Relaxed structures: P-3m1 SrMg2As2(0001) on F-43m GaAs(110)

5 cells of SrMg2As2(0001) on 4 of GaAs(110), with [1-100] along [1-10]; the film is strained by +4.8% and +2.7% in the plane and −2.0% along its normal. The learned potential PET-MAD placed the film on the substrate, for up to three pairs of terminations. DFT then relaxed up to 6 Å on each side of the interface, with the rest of the substrate held and the rest of the film rigid, and the same atoms of each slab alone.

The strained slab of P-3m1 SrMg2As2(0001) alone (30 As, 30 Mg and 15 Sr atoms), relaxed in r2SCAN+rVV10:
75
Lattice="-7.9899 0 0 -3.9949 -11.2994 0 0 0 33.6" pbc="T T F"
Mg -5.479 -9.849 7.097
Mg -9.474 -7.59 7.097
Mg -5.479 -5.33 7.097
Mg -1.484 -3.07 7.097
Mg -5.479 -0.81 7.097
As -8.134 -9.85 7.625
As -4.139 -7.59 7.625
As -8.134 -5.33 7.625
As -4.139 -3.07 7.625
As -8.134 -0.811 7.625
Sr -10.809 -9.85 9.586
Sr -6.814 -7.59 9.586
Sr -2.819 -5.33 9.586
Sr -6.814 -3.07 9.586
Sr -2.819 -0.81 9.586
As -5.485 -9.851 11.449
As -9.48 -7.591 11.449
As -5.485 -5.331 11.449
As -1.49 -3.071 11.449
As -5.485 -0.811 11.449
Mg -8.141 -9.849 12.236
Mg -4.146 -7.589 12.236
Mg -8.141 -5.33 12.236
Mg -4.146 -3.07 12.236
Mg -8.141 -0.81 12.236
Mg -5.488 -9.851 14.131
Mg -9.482 -7.592 14.131
Mg -5.488 -5.332 14.131
Mg -1.493 -3.072 14.131
Mg -5.488 -0.812 14.131
As -8.143 -9.85 14.915
As -4.149 -7.591 14.915
As -8.144 -5.331 14.915
As -4.149 -3.071 14.915
As -8.144 -0.811 14.915
Sr -10.809 -9.852 16.804
Sr -6.814 -7.592 16.804
Sr -2.819 -5.332 16.804
Sr -6.814 -3.072 16.804
Sr -2.819 -0.813 16.804
As -5.486 -9.849 18.692
As -9.48 -7.589 18.692
As -5.486 -5.329 18.692
As -1.491 -3.07 18.692
As -5.486 -0.81 18.692
Mg -8.141 -9.849 19.475
Mg -4.146 -7.589 19.475
Mg -8.141 -5.33 19.475
Mg -4.146 -3.07 19.475
Mg -8.141 -0.81 19.475
Mg -5.488 -9.851 21.37
Mg -9.482 -7.592 21.37
Mg -5.488 -5.332 21.37
Mg -1.493 -3.072 21.37
Mg -5.488 -0.812 21.37
As -8.143 -9.85 22.154
As -4.149 -7.591 22.154
As -8.144 -5.331 22.154
As -4.149 -3.071 22.154
As -8.144 -0.811 22.154
Sr -10.81 -9.851 24.017
Sr -6.815 -7.591 24.017
Sr -2.82 -5.331 24.017
Sr -6.815 -3.072 24.017
Sr -2.82 -0.812 24.017
As -5.501 -9.851 25.978
As -9.496 -7.591 25.978
As -5.501 -5.331 25.978
As -1.506 -3.071 25.978
As -5.501 -0.811 25.978
Mg -8.156 -9.848 26.503
Mg -4.161 -7.588 26.503
Mg -8.156 -5.328 26.503
Mg -4.161 -3.068 26.503
Mg -8.156 -0.808 26.503
